Relaxed structures from a DFT study of these cases:
- an O vacancy with added N near the interface of amorphous Al2O3 on amorphous In3GaZn2O8
- an O vacancy near the interface of amorphous Al2O3 on amorphous In3GaZn2O8

They can include metastable forms and reference structures, such as a clean host or a free molecule. Learned potentials proposed many of the starting structures, and made any amorphous part.

A periodic cell (Al52Ga10In30NO157Zn20, net moment 1 μB), relaxed in r2SCAN:
270
Lattice="11 0 0 0 11 0 0 0 26.1985" pbc="T T T"
O 7.473 9.441 0.238
O 0.511 10.076 0.164
In 8.207 3.434 0.427
Zn 3.597 0.251 0.737
In 2.601 3.667 0.707
O 5.533 7.117 0.664
Zn 6.898 0.206 0.773
In 10.837 6.23 1.022
O 5.999 3.12 1.147
O 9.112 5.11 1.06
Ga 5.755 5.22 1.066
In 9.336 9.05 1.073
In 3.497 7.379 1.24
O 3.876 5.167 1.466
Zn 0.06 2.252 1.58
O 9.201 2.174 1.714
O 1.399 7.547 1.666
O 3.312 9.589 1.735
O 3.385 1.921 1.84
Zn 1.365 9.689 1.989
O 5.889 0.036 2.436
O 1.316 3.452 2.47
O 9.452 7.42 2.453
O 0.91 0.67 2.575
O 8.887 10.453 2.568
In 5.34 2.032 2.799
O 6.529 5.571 2.78
Zn 8.464 5.679 2.803
O 4.109 7.217 3.288
Ga 2.303 1.691 3.405
Ga 10.353 0.043 3.513
Zn 8.906 2.692 3.533
Zn 4.21 5.125 3.459
In 4.33 9.531 3.581
O 0.68 6.554 3.696
O 0.238 9.391 3.673
O 7.192 1.939 3.929
O 9.504 4.463 4.023
Ga 10.202 7.74 4.144
O 3.581 0.461 4.222
O 4.73 3.443 4.193
In 7.305 10.693 4.166
In 0.699 4.389 4.276
O 6.166 8.947 4.291
Zn 2.458 7.111 4.378
O 10.066 1.462 4.596
In 6.365 6.894 4.566
O 2.698 5.245 4.819
O 1.796 2.553 4.98
O 8.538 7.109 5.019
O 2.978 8.773 5.236
Zn 1.186 9.478 5.402
In 6.324 2.864 5.616
O 8.854 10.154 5.601
O 6.85 4.992 5.676
O 10.844 8.089 5.932
Zn 4.302 0.536 6.018
O 6.345 0.507 5.984
In 8.972 4.984 6.058
O 0.151 4.892 6.244
In 3.119 3.883 6.251
O 5.141 6.917 6.298
In 9.2 1.042 6.481
Zn 1.202 1.568 6.569
O 4.529 2.395 6.64
O 8.144 2.95 6.736
In 8.872 8.388 6.861
O 1.132 10.649 6.891
Zn 0.405 6.574 7.089
In 3.919 8.288 7.146
Zn 5.866 5.46 7.323
O 10.617 2.073 7.495
O 4.299 10.335 7.611
O 9.379 6.398 7.666
O 2.134 2.819 7.798
O 1.807 7.761 7.882
O 7.164 8.738 8.002
In 6.443 10.768 7.99
O 4.17 4.722 8.101
Ga 0.931 9.456 8.244
O 8.383 0.552 8.383
In 4.023 2.539 8.725
In 7.804 2.767 8.846
O 10.176 9.135 8.81
O 5.972 1.711 8.923
O 6.838 4.811 8.921
In 0.39 3.012 9.138
Zn 8.641 5.588 9.267
O 4.383 8.053 9.263
O 9.449 3.843 9.733
Zn 2.299 7.5 9.831
In 6.574 8.179 9.942
O 1.825 9.647 9.857
In 3.965 10.122 9.875
O 3.271 1.084 10.033
In 4.837 5.2 10.067
In 9.268 0.059 10.184
O 6.09 10.227 10.194
O 10.868 1.315 10.369
O 1.835 3.739 10.426
O 8.511 7.191 10.422
Ga 10.166 8.037 10.358
O 0.544 6.897 10.633
Zn 1.508 0.426 10.687
O 4.648 3.248 10.737
Zn 5.977 1.618 10.924
O 7.97 1.658 10.886
O 3.215 6.305 11.07
O 6.025 6.495 11.167
O 9.852 9.505 11.529
Ga 3.015 2.744 11.58
In 9.229 2.951 11.874
In 1.434 5.305 11.869
O 3.735 9.541 12.011
Zn 7.877 6.379 12.154
O 2.103 1.293 12.338
In 4.491 7.484 12.302
O 10.832 4.017 12.457
O 7.957 4.53 12.623
O 5.302 1.24 12.685
O 6.255 8.586 12.662
Zn 5.511 10.356 12.788
O 2.901 4.074 12.864
O 10.011 1.394 13.296
Ga 9.915 8.961 13.307
O 8.698 7.558 13.509
Ga 0.829 1.447 13.61
In 2.449 9.478 13.639
O 0.619 8.379 13.728
O 0.914 5.662 14.048
O 3.393 7.542 14.002
Ga 5.883 2.055 14.2
Al 10.951 4.227 14.185
O 5.671 3.901 14.255
Al 7.512 4.214 14.299
Zn 3.834 4.489 14.382
O 7.696 2.413 14.465
In 7.127 8.522 14.573
O 1.294 10.948 14.575
O 6.333 10.465 14.668
O 0.917 2.877 14.755
O 9.389 9.922 14.821
Al 0.743 7.102 14.956
O 9.441 4.488 15.09
In 9.143 1.08 15.211
O 7.267 5.71 15.357
O 3.061 9.405 15.716
Al 3.628 7.655 15.847
O 5.233 1.585 15.924
O 4.029 5.786 15.898
O 10.201 7.267 15.866
O 5.604 7.698 15.929
Al 8.95 5.998 15.967
O 1.911 6.919 16.232
Al 6.131 0.077 16.285
O 2.991 3.547 16.286
Al 9.751 8.97 16.315
Al 1.81 10.537 16.264
Al 5.747 5.87 16.384
Al 1.216 2.658 16.521
O 8.066 8.459 16.622
O 10.374 2.071 16.705
Al 2.355 5.216 16.687
O 7.819 0.403 16.782
O 2.055 1.155 16.869
Al 4.523 2.887 16.944
O 0.27 9.742 16.933
O 0.625 4.35 17.019
O 5.711 4.202 17.217
Al 9.755 3.62 17.351
O 5.478 9.864 17.389
Al 6.514 8.292 17.48
O 8.863 5.204 17.552
O 8.015 2.918 17.796
O 3.839 7.771 17.865
O 6.583 6.434 17.962
Al 7.237 4.485 18.11
O 2.572 10.279 18.218
Al 7.897 1.264 18.321
Al 4.066 9.426 18.337
O 4.186 2.062 18.444
O 2.519 5.332 18.446
Al 2.52 1.163 18.7
Al 0.809 9.657 18.671
O 1.407 2.614 18.767
Al 2.668 6.997 18.935
O 6.447 0.652 19.141
Al 1.066 4.41 19.067
O 10.172 3.531 19.157
O 1.286 8.033 19.152
O 6.79 8.586 19.236
O 10.114 9.133 19.258
O 9.294 0.925 19.358
O 10.998 5.795 19.431
O 0.764 0.252 19.54
Al 10.858 1.891 19.51
Al 7.164 6.854 19.688
O 7.453 4.783 19.867
Al 9.394 5.072 19.935
Al 10.614 7.476 19.892
Al 5.056 1.609 19.954
O 8.877 6.848 20.034
O 4.497 9.409 20.135
Al 9.436 10.396 20.246
Al 6.342 10.051 20.257
O 3.314 0.955 20.395
O 3.349 6.854 20.56
O 1.783 4.358 20.892
O 5.872 6.447 20.862
O 5.875 2.888 20.967
O 7.93 10.224 21.058
O 0.41 1.952 21.244
Al 6.093 4.69 21.308
Al 4.758 7.814 21.316
O 5.544 0.422 21.354
Al 3.767 10.557 21.441
Al 0.938 0.238 21.461
O 2.066 9.851 21.492
O 9.797 4.654 21.617
Al 2.883 5.54 21.637
O 0.097 7.464 21.609
O 10.382 10.454 21.712
O 6.086 8.823 21.986
Al 1.333 3.135 22.083
O 4.327 4.652 22.192
Al 6.463 1.721 22.307
Al 1.67 8.186 22.316
Al 0.043 5.78 22.518
O 3.551 8.235 22.648
Al 7.489 9.579 22.636
O 8.13 2.299 22.692
O 7.121 4.879 22.832
O 1.812 6.324 22.808
O 2.77 2.506 22.968
Al 8.781 4.143 22.992
O 3.965 10.933 23.244
O 1.055 0.528 23.37
O 0.596 4.061 23.354
O 8.905 8.865 23.431
Al 10.334 9.965 23.371
Al 4.127 3.492 23.524
O 6.96 0.051 23.562
O 5.55 2.438 23.682
O 9.708 5.875 23.742
Al 2.69 0.951 23.826
O 0.738 8.916 23.753
Al 8.554 1.512 24.25
O 4.868 6.354 24.199
Al 6.457 5.739 24.257
Al 3.979 7.816 24.293
Al 5.353 10.726 24.335
Al 9.153 7.366 24.441
O 9.834 0.287 24.518
O 9.315 3.333 24.603
O 7.44 7.114 24.826
O 5.214 9.04 24.868
Al 0.053 3.748 24.977
Al 0.588 0.562 25.266
O 3.975 3.387 25.307
O 2.405 0.647 25.489
O 2.641 7.93 25.479
Al 0.94 8.534 25.471
O 7.443 1.735 25.629
Al 5.647 2.549 25.578
O 6.553 4.571 25.582
O 5.171 0.721 25.799
O 0.422 2.234 25.834
N 10.277 7.762 25.836
Al 6.438 8.184 25.839
O 0.934 4.798 26.103

A periodic cell (Al52Ga10In30NO157Zn20, charge -1), relaxed in r2SCAN:
270
Lattice="11 0 0 0 11 0 0 0 26.1985" pbc="T T T"
O 0.944 4.86 0.053
O 0.519 10.193 0.162
In 8.249 3.48 0.317
O 7.519 9.427 0.302
O 9.092 5.384 0.624
O 5.605 7.105 0.575
Zn 3.613 0.344 0.73
In 2.61 3.682 0.66
Zn 6.901 0.188 0.778
Ga 5.75 5.215 1.03
O 6.037 3.161 1.144
In 3.612 7.513 1.127
In 9.43 9.159 1.08
O 1.565 7.899 1.299
O 3.884 5.199 1.423
In 0.139 6.362 1.378
Zn 0.129 2.301 1.516
O 9.274 2.461 1.722
O 3.433 9.709 1.728
O 3.431 1.994 1.85
Zn 1.45 9.83 1.949
O 5.937 0.1 2.464
O 1.371 3.464 2.52
O 9.383 7.486 2.5
O 8.924 10.588 2.545
O 0.935 0.735 2.591
Zn 8.507 5.723 2.596
O 6.598 5.592 2.707
In 5.372 2.095 2.802
O 4.104 7.238 3.216
Ga 2.324 1.779 3.403
Zn 4.128 5.159 3.415
Ga 10.396 0.084 3.531
O 0.614 6.484 3.545
Zn 8.907 2.753 3.556
O 0.248 9.406 3.639
In 4.355 9.574 3.586
O 7.209 1.99 3.949
O 9.481 4.564 3.928
Ga 10.203 7.714 4.149
In 7.331 10.717 4.146
O 3.585 0.504 4.224
O 4.718 3.511 4.198
Zn 2.389 7.139 4.215
In 0.679 4.416 4.297
O 6.195 8.957 4.258
In 6.385 6.894 4.511
O 10.079 1.517 4.602
O 2.664 5.314 4.839
O 1.811 2.583 5.011
O 8.523 7.136 5.072
O 2.981 8.747 5.177
Zn 1.2 9.48 5.354
In 6.331 2.886 5.628
O 8.883 10.177 5.585
O 6.84 5 5.661
O 10.873 8.073 5.901
O 6.355 0.522 5.973
Zn 4.302 0.557 6.011
In 8.95 5.055 6.009
In 3.145 3.907 6.215
O 0.083 4.852 6.267
O 5.191 6.962 6.278
In 9.193 1.071 6.469
Zn 1.234 1.559 6.569
O 4.538 2.413 6.642
O 8.174 2.98 6.736
In 8.879 8.414 6.853
O 1.237 10.626 6.856
Zn 0.403 6.553 7.073
In 3.903 8.288 7.099
Zn 5.872 5.497 7.311
O 10.664 1.889 7.586
O 4.296 10.338 7.589
O 9.39 6.439 7.671
O 2.132 2.864 7.779
O 1.806 7.755 7.864
O 7.182 8.769 8.016
In 6.425 10.78 7.98
O 4.182 4.751 8.094
Ga 0.949 9.461 8.212
O 8.355 0.565 8.362
In 4.006 2.569 8.723
In 7.791 2.779 8.838
O 10.189 9.17 8.792
O 5.955 1.728 8.915
O 6.843 4.829 8.911
In 0.396 3.019 9.123
Zn 8.654 5.599 9.247
O 4.368 8.066 9.238
O 9.458 3.847 9.697
Zn 2.315 7.496 9.802
O 1.813 9.666 9.841
In 6.569 8.198 9.938
In 3.945 10.131 9.86
O 3.252 1.1 10.028
In 9.295 0.068 10.128
In 4.858 5.204 10.062
O 6.059 10.243 10.192
Ga 10.174 8.05 10.336
O 10.851 1.36 10.436
O 1.857 3.734 10.409
O 8.517 7.204 10.409
O 0.553 6.907 10.605
Zn 1.491 0.436 10.692
O 4.651 3.254 10.736
Zn 5.979 1.611 10.918
O 7.969 1.649 10.86
O 3.223 6.307 11.059
O 6.026 6.517 11.16
O 9.862 9.518 11.508
Ga 3.018 2.736 11.581
In 9.249 2.924 11.84
In 1.445 5.306 11.84
O 3.709 9.547 12.013
Zn 7.888 6.367 12.129
In 4.48 7.496 12.298
O 2.102 1.285 12.353
O 10.851 3.999 12.401
O 7.931 4.503 12.552
O 5.293 1.249 12.684
O 6.233 8.603 12.664
Zn 5.489 10.367 12.798
O 2.897 4.07 12.861
O 10.003 1.401 13.316
Ga 9.903 8.972 13.289
O 8.68 7.572 13.476
Ga 0.822 1.436 13.624
O 0.606 8.383 13.72
In 2.438 9.48 13.658
O 0.899 5.666 14
O 3.389 7.537 14.007
Al 10.945 4.223 14.127
Ga 5.869 2.064 14.204
O 5.666 3.909 14.229
Al 7.522 4.217 14.25
Zn 3.831 4.498 14.378
O 7.68 2.416 14.465
In 7.111 8.515 14.571
O 1.279 10.944 14.604
O 0.902 2.887 14.749
O 6.322 10.464 14.676
O 9.385 9.922 14.814
O 9.409 4.522 14.939
Al 0.725 7.09 14.931
In 9.119 1.084 15.224
O 7.253 5.711 15.324
O 3.023 9.382 15.733
O 10.177 7.252 15.836
O 5.217 1.582 15.926
O 4.023 5.766 15.91
Al 8.95 5.954 15.915
Al 3.61 7.632 15.857
O 5.593 7.679 15.933
O 1.886 6.882 16.211
Al 6.119 0.074 16.298
O 2.971 3.531 16.294
Al 9.735 8.955 16.302
Al 1.776 10.517 16.307
Al 5.752 5.848 16.38
Al 1.185 2.651 16.514
O 8.047 8.475 16.612
O 10.351 2.078 16.706
Al 2.331 5.194 16.702
O 7.806 0.402 16.797
O 2.006 1.147 16.896
Al 4.507 2.877 16.959
O 0.23 9.716 16.977
O 0.6 4.323 17.056
O 5.721 4.179 17.217
O 5.451 9.848 17.375
Al 9.757 3.579 17.462
O 8.861 5.15 17.486
Al 6.503 8.28 17.475
O 8.02 2.883 17.864
O 3.805 7.755 17.85
O 6.604 6.407 17.958
Al 7.252 4.464 18.118
O 2.526 10.258 18.213
Al 4.032 9.415 18.322
Al 7.888 1.223 18.366
O 4.154 2.05 18.45
O 2.504 5.318 18.452
Al 2.486 1.141 18.734
Al 0.778 9.635 18.731
O 1.379 2.59 18.825
Al 2.663 6.978 18.953
O 6.412 0.62 19.136
Al 1.087 4.388 19.135
O 1.285 8.011 19.208
O 6.786 8.564 19.221
O 10.155 3.517 19.257
O 9.294 0.9 19.398
O 10.12 9.107 19.365
O 0.013 5.766 19.525
O 0.74 0.221 19.615
Al 10.853 1.86 19.588
Al 7.188 6.848 19.686
O 7.493 4.752 19.88
Al 5.022 1.567 19.956
Al 10.632 7.456 20.001
Al 9.414 5.065 20.061
O 8.89 6.826 20.07
O 4.458 9.381 20.099
Al 6.317 10.013 20.265
Al 9.453 10.386 20.341
O 3.307 0.898 20.389
O 3.395 6.791 20.537
O 5.903 6.419 20.846
O 5.874 2.85 20.948
O 1.84 4.317 20.905
O 7.9 10.257 21.045
O 0.385 1.943 21.308
Al 6.101 4.659 21.287
Al 4.771 7.787 21.261
O 5.5 0.383 21.354
Al 3.735 10.493 21.475
Al 0.879 0.214 21.61
O 2.022 9.844 21.564
Al 2.915 5.523 21.652
O 0.093 7.419 21.731
O 9.79 4.715 21.78
O 10.352 10.398 21.848
O 6.077 8.836 21.891
Al 1.415 3.079 22.102
O 4.374 4.644 22.182
Al 6.446 1.647 22.279
Al 1.66 8.201 22.443
O 8.146 2.163 22.594
O 3.594 8.287 22.573
Al 7.466 9.566 22.62
Al 0.124 5.757 22.692
O 7.172 4.794 22.792
O 1.897 6.334 22.844
O 2.894 2.463 22.898
Al 8.717 3.864 22.894
O 3.976 10.904 23.299
O 1.117 0.621 23.405
O 0.771 4.032 23.378
O 6.965 0.103 23.531
Al 4.187 3.475 23.498
O 8.727 8.846 23.482
Al 10.191 9.726 23.492
O 5.606 2.425 23.67
Al 2.746 0.988 23.87
O 0.743 8.899 23.884
O 5.022 6.433 24.038
Al 8.513 1.375 24.217
O 10.131 5.626 24.205
Al 6.536 5.698 24.198
Al 4.133 7.886 24.188
Al 5.396 10.753 24.346
O 9.838 0.233 24.52
O 9.277 3.241 24.51
O 5.425 9.041 24.768
Al 10.986 3.981 24.95
O 7.589 6.917 24.95
Al 0.56 0.649 25.215
O 4.009 3.403 25.275
O 2.836 8.052 25.343
Al 9.26 6.56 25.369
O 2.4 0.818 25.539
O 6.524 4.491 25.497
O 7.473 1.707 25.648
Al 5.691 2.581 25.566
Al 1.068 8.53 25.657
O 5.197 0.743 25.802
O 0.359 2.356 25.779
Al 6.597 8.151 25.776
N 10.386 7.759 26.051

A periodic cell (Al52Ga10In30NO157Zn20, charge +3), relaxed in r2SCAN:
270
Lattice="11 0 0 0 11 0 0 0 26.1985" pbc="T T T"
O 0.53 7.685 0.229
O 9.801 4.794 0.264
O 7.463 9.178 0.305
In 8.288 3.408 0.399
O 10.689 9.756 0.352
In 2.594 3.779 0.527
Zn 3.652 0.234 0.765
O 5.821 7.135 0.771
Zn 7.234 10.988 0.974
O 6.035 3.16 1.138
Ga 5.895 5.17 1.121
In 3.743 7.396 1.135
O 3.974 5.21 1.416
In 0.018 5.937 1.468
Zn 0.06 2.46 1.562
O 3.053 9.438 1.633
Zn 1.144 9.665 1.649
O 3.196 2.034 1.799
O 9.206 2.259 1.844
O 5.464 10.992 2.028
In 7.659 8.159 2.127
O 1.058 4.049 2.158
O 0.743 0.707 2.343
O 9.415 7.09 2.339
O 8.443 10.327 2.594
In 5.299 1.952 2.66
O 6.801 5.759 2.709
Ga 10.142 10.922 3.124
O 4.061 7.271 3.228
Ga 2.222 1.491 3.317
Zn 3.975 4.888 3.329
In 4.206 9.56 3.449
O 0.694 6.514 3.495
O 0.112 9.336 3.456
Zn 8.884 2.519 3.732
O 6.231 8.857 3.696
O 7.086 1.79 3.886
O 4.787 3.368 3.998
Ga 10.181 7.66 3.971
Zn 8.196 5.395 4.061
O 3.448 0.389 4.191
In 0.782 4.453 4.263
Zn 2.412 7.11 4.351
In 7.27 10.667 4.37
O 9.904 1.059 4.528
O 9.633 4.198 4.476
In 5.962 6.873 4.498
O 1.651 2.529 4.723
O 8.342 7.29 4.718
O 2.778 5.247 4.774
O 2.862 8.81 5.163
Zn 1.013 9.469 5.274
In 6.213 2.896 5.522
O 6.704 5.026 5.491
O 10.774 7.98 5.75
O 8.603 9.981 5.825
O 6.066 0.323 5.93
Zn 4.129 0.606 6.037
O 5.003 6.972 6.31
Zn 1.244 1.545 6.368
O 0.728 4.835 6.438
O 4.387 2.514 6.527
In 2.854 4.093 6.502
In 9.45 0.696 6.583
O 7.995 2.723 6.65
In 9.619 4.152 6.693
In 8.755 8.108 6.74
O 0.689 10.677 6.779
Zn 0.415 6.634 7.04
O 10.61 2.307 7.123
Zn 5.842 5.463 7.238
In 3.781 8.359 7.15
O 9.428 6.189 7.448
O 4.156 10.388 7.633
O 2.108 2.561 7.8
O 1.747 7.855 7.82
O 7.073 8.581 7.915
In 6.445 10.659 7.912
O 4.1 4.74 8.101
Ga 0.818 9.505 8.229
O 8.373 0.511 8.386
In 4.035 2.475 8.671
O 10.105 9.008 8.735
In 7.708 2.704 8.779
O 6.768 4.793 8.838
O 5.932 1.608 8.861
O 9.486 3.874 9.033
In 0.396 2.883 9.096
Zn 8.553 5.614 9.145
O 4.311 8.065 9.244
Zn 2.256 7.544 9.819
O 1.806 9.646 9.791
In 6.515 8.117 9.865
In 3.97 10.123 9.883
O 10.912 1.053 9.955
O 3.313 1.093 10.1
In 4.784 5.202 10.057
O 6.134 10.177 10.122
In 9.168 0.029 10.232
Ga 10.129 8 10.32
O 1.811 3.691 10.366
O 8.48 7.131 10.352
O 0.516 6.868 10.574
Zn 1.515 0.367 10.687
O 4.654 3.237 10.673
O 7.973 1.753 10.829
Zn 5.93 1.593 10.877
O 3.17 6.304 11.048
O 5.976 6.507 11.136
Ga 3.012 2.708 11.523
O 9.81 9.472 11.5
In 1.386 5.257 11.777
O 3.721 9.558 12.011
Zn 7.826 6.441 12.134
O 2.019 1.298 12.289
In 8.947 2.843 12.271
O 10.684 3.929 12.346
In 4.441 7.482 12.296
O 7.797 4.59 12.607
O 5.339 1.222 12.664
O 6.208 8.551 12.72
O 2.887 4.048 12.812
Zn 5.508 10.332 12.83
O 9.994 1.254 13.291
Ga 9.91 8.972 13.299
O 8.689 7.576 13.491
Ga 0.808 1.452 13.603
O 0.628 8.435 13.717
In 2.46 9.515 13.673
O 0.844 5.699 13.888
O 3.376 7.569 14.021
Al 10.882 4.275 14.057
Ga 5.893 2.054 14.177
O 7.752 2.445 14.296
O 5.647 3.886 14.33
Al 7.451 4.303 14.313
Zn 3.801 4.493 14.355
O 1.351 0.021 14.617
In 7.128 8.512 14.6
O 0.853 2.941 14.679
O 6.384 10.491 14.681
O 9.412 9.924 14.833
O 9.383 4.563 14.948
Al 0.764 7.1 14.885
In 9.138 1.055 15.243
O 7.244 5.77 15.378
O 10.228 7.27 15.826
O 3.059 9.425 15.759
O 5.274 1.608 15.912
O 4.047 5.8 15.914
Al 8.964 6.015 15.931
Al 3.625 7.669 15.861
O 5.607 7.735 15.982
O 2.99 3.559 16.242
O 1.905 6.88 16.187
Al 6.152 0.096 16.3
Al 9.794 8.964 16.309
Al 1.823 10.584 16.309
Al 1.182 2.7 16.418
Al 5.751 5.912 16.432
O 8.101 8.476 16.639
O 10.353 2.131 16.671
Al 2.395 5.227 16.72
O 7.832 0.449 16.811
O 1.972 1.225 16.937
Al 4.552 2.926 16.911
O 0.283 9.772 16.966
O 0.648 4.324 17.097
O 5.736 4.235 17.251
O 5.509 9.9 17.423
Al 9.769 3.618 17.463
O 8.891 5.203 17.509
Al 6.552 8.329 17.505
O 8.038 2.94 17.871
O 3.849 7.792 17.899
O 6.63 6.462 18.005
Al 7.272 4.526 18.132
O 2.599 10.342 18.24
Al 4.083 9.457 18.347
Al 7.95 1.28 18.368
O 4.199 2.083 18.404
O 2.553 5.346 18.488
Al 2.527 1.234 18.726
Al 0.847 9.696 18.697
O 1.456 2.674 18.985
Al 2.714 7.008 18.991
Al 1.087 4.441 19.083
O 1.341 8.062 19.148
O 6.49 0.687 19.181
O 10.17 3.563 19.274
O 6.849 8.627 19.262
O 10.188 9.163 19.334
O 9.356 0.961 19.41
O 0.017 5.809 19.45
O 0.804 0.294 19.612
Al 10.903 1.945 19.637
Al 7.24 6.909 19.708
Al 5.07 1.646 19.904
O 7.526 4.822 19.904
Al 10.705 7.503 19.911
Al 9.43 5.138 20.031
O 8.944 6.909 20.107
O 4.56 9.441 20.159
Al 6.426 10.091 20.284
Al 9.544 10.438 20.318
O 3.369 1.005 20.405
O 3.378 6.88 20.629
O 5.834 2.964 20.931
O 5.933 6.488 20.875
O 1.743 4.514 21.13
O 8.016 10.276 21.085
Al 6.138 4.747 21.306
Al 4.858 7.879 21.29
O 5.585 0.456 21.377
O 0.435 2 21.38
Al 3.837 10.621 21.447
Al 1.016 0.283 21.484
O 2.156 9.902 21.523
O 0.358 7.37 21.581
O 9.76 4.826 21.792
Al 2.954 5.626 21.784
O 10.503 10.434 21.789
O 6.201 8.867 22.021
Al 6.437 1.789 22.209
Al 1.361 3.177 22.25
O 4.402 4.759 22.342
Al 1.785 8.287 22.33
O 8.151 2.111 22.528
Al 0.181 5.787 22.55
O 3.671 8.226 22.639
Al 7.64 9.614 22.66
Al 8.747 3.784 22.803
O 7.231 4.783 22.794
O 2.791 2.478 23.131
O 1.971 6.374 23.116
O 4.01 10.914 23.256
O 1.126 0.505 23.41
O 0.547 4.144 23.442
Al 4.199 3.47 23.537
O 9.077 9.007 23.525
Al 10.631 10.006 23.488
O 7.084 0.033 23.661
O 5.668 2.482 23.655
O 0.901 8.751 23.841
Al 2.772 0.862 24.002
Al 8.44 1.379 24.22
O 10.574 6.417 24.181
Al 4.219 7.885 24.234
Al 6.861 5.694 24.262
O 5.501 6.738 24.306
Al 5.426 10.787 24.338
O 9.235 3.279 24.442
O 9.919 0.419 24.527
Al 9.465 7.71 24.665
Al 1.334 6.934 24.846
O 7.888 7.014 24.894
O 5.27 9.149 24.937
Al 0.512 0.989 25.117
Al 10.863 4.199 25.098
O 4.115 3.532 25.297
O 2.983 7.485 25.403
O 2.17 0.548 25.634
O 4.918 0.89 25.599
Al 5.69 2.541 25.586
O 6.74 4.598 25.627
Al 6.51 8.005 25.575
O 7.446 1.642 25.715
O 0.528 2.617 25.815
O 1.312 5.267 25.808
N 10.396 8.496 26.152
